Relaxed surfaces of Sc3Se (Pnma)

Miller indices refer to the conventional cell with roughly a = 6.7 Å, b = 8.8 Å, c = 6.0 Å. A slab's termination, or an adsorbate's site, needn't be the most stable one. Unless it was free, the lattice is the bulk crystal's, which may come from another functional.

A (031) slab (48 Sc and 16 Se atoms), relaxed in RPBE:
64
Lattice="6.6473 0 0 0 20.4423 0 0 0 24.6881" pbc="T T F"
Se 4.106 8.898 7.489
Se 5.865 19.119 7.489
Sc 5.265 4.168 7.812
Sc 4.706 14.389 7.812
Sc 6.241 7.398 8.28
Sc 3.73 17.619 8.28
Sc 4.723 1.006 8.375
Sc 5.248 11.227 8.375
Sc 2.083 2.884 8.486
Sc 1.24 13.106 8.486
Sc 3.147 6.603 8.623
Sc 0.176 16.824 8.623
Sc 1.939 9.908 8.901
Sc 1.385 20.129 8.901
Se 0.824 5.19 9.24
Se 2.5 15.411 9.24
Se 4.226 3.345 10.172
Se 5.745 13.566 10.172
Sc 4.528 8.87 10.425
Sc 5.443 19.092 10.425
Sc 6.552 1.979 10.772
Sc 3.419 12.2 10.772
Sc 5.28 5.763 10.951
Sc 1.225 7.554 11.007
Sc 4.691 15.985 10.951
Sc 2.099 17.776 11.007
Sc 3.207 1.081 11.209
Sc 0.117 11.302 11.209
Sc 2.011 4.401 11.619
Sc 1.313 14.622 11.619
Se 2.378 9.916 11.889
Se 0.945 20.137 11.889
Se 5.702 8.041 12.799
Se 4.269 18.262 12.799
Sc 4.636 3.334 13.069
Sc 5.335 13.556 13.069
Sc 3.44 6.655 13.48
Sc 6.531 16.876 13.48
Sc 5.422 0.181 13.681
Sc 1.368 1.972 13.737
Sc 4.549 10.402 13.681
Sc 1.956 12.194 13.737
Sc 0.095 5.757 13.916
Sc 3.228 15.978 13.916
Sc 1.204 9.086 14.263
Sc 2.12 19.308 14.263
Se 2.421 4.39 14.516
Se 0.902 14.612 14.516
Se 5.823 2.545 15.448
Se 4.148 12.767 15.448
Sc 5.262 8.049 15.787
Sc 4.709 18.27 15.787
Sc 3.5 1.133 16.065
Sc 6.471 11.354 16.065
Sc 4.564 4.851 16.202
Sc 5.407 15.072 16.202
Sc 1.924 6.73 16.313
Sc 1.399 16.951 16.313
Sc 0.406 0.338 16.408
Sc 2.918 10.559 16.408
Sc 1.382 3.568 16.876
Sc 1.941 13.789 16.876
Se 0.783 9.059 17.199
Se 2.541 19.28 17.199

A (031) slab with O added as an adsorbate (1 O, 48 Sc and 16 Se atoms), relaxed in RPBE with the first 32 atoms held:
65
Lattice="6.6473 0 0 0 20.4423 0 0 0 24.6881" pbc="T T F"
Se 4.106 8.898 6.239
Se 5.865 19.119 6.239
Sc 5.265 4.168 6.562
Sc 4.706 14.389 6.562
Sc 6.241 7.398 7.03
Sc 3.73 17.619 7.03
Sc 4.723 1.006 7.125
Sc 5.248 11.227 7.125
Sc 2.083 2.884 7.236
Sc 1.24 13.106 7.236
Sc 3.147 6.603 7.373
Sc 0.176 16.824 7.373
Sc 1.939 9.908 7.651
Sc 1.385 20.129 7.651
Se 0.824 5.19 7.99
Se 2.5 15.411 7.99
Se 4.226 3.345 8.922
Se 5.745 13.566 8.922
Sc 4.528 8.87 9.175
Sc 5.443 19.092 9.175
Sc 6.552 1.979 9.522
Sc 3.419 12.2 9.522
Sc 5.28 5.763 9.701
Sc 4.691 15.985 9.701
Sc 1.225 7.554 9.757
Sc 2.099 17.776 9.757
Sc 3.207 1.081 9.959
Sc 0.117 11.302 9.959
Sc 2.011 4.401 10.369
Sc 1.313 14.622 10.369
Se 2.378 9.916 10.639
Se 0.945 20.137 10.639
Se 4.262 18.241 11.547
Se 5.701 8.057 11.57
Sc 4.714 3.336 11.815
Sc 5.336 13.567 11.802
Sc 6.523 16.868 12.23
Sc 3.424 6.697 12.28
Sc 5.406 0.158 12.42
Sc 4.552 10.434 12.425
Sc 1.341 1.932 12.491
Sc 1.965 12.214 12.464
Sc 0.171 5.838 12.737
Sc 3.228 15.953 12.679
Sc 1.195 9.142 13.021
Sc 2.11 19.29 13.009
Se 2.45 4.323 13.063
Se 0.886 14.604 13.278
Se 4.127 12.817 14.154
Se 5.783 2.549 14.29
Sc 4.698 18.263 14.538
Sc 5.294 8.111 14.552
Sc 3.482 1.101 14.787
Sc 6.469 11.461 14.792
Sc 4.4 4.868 14.994
Sc 5.405 15.077 14.983
Sc 1.394 16.952 15.06
Sc 0.397 0.323 15.153
Sc 2.928 10.613 15.164
Sc 1.991 6.92 15.261
Sc 1.401 3.759 15.526
Sc 1.954 13.82 15.642
Se 0.743 9.202 16.009
Se 2.532 19.275 15.954
O 2.685 5.188 16.103
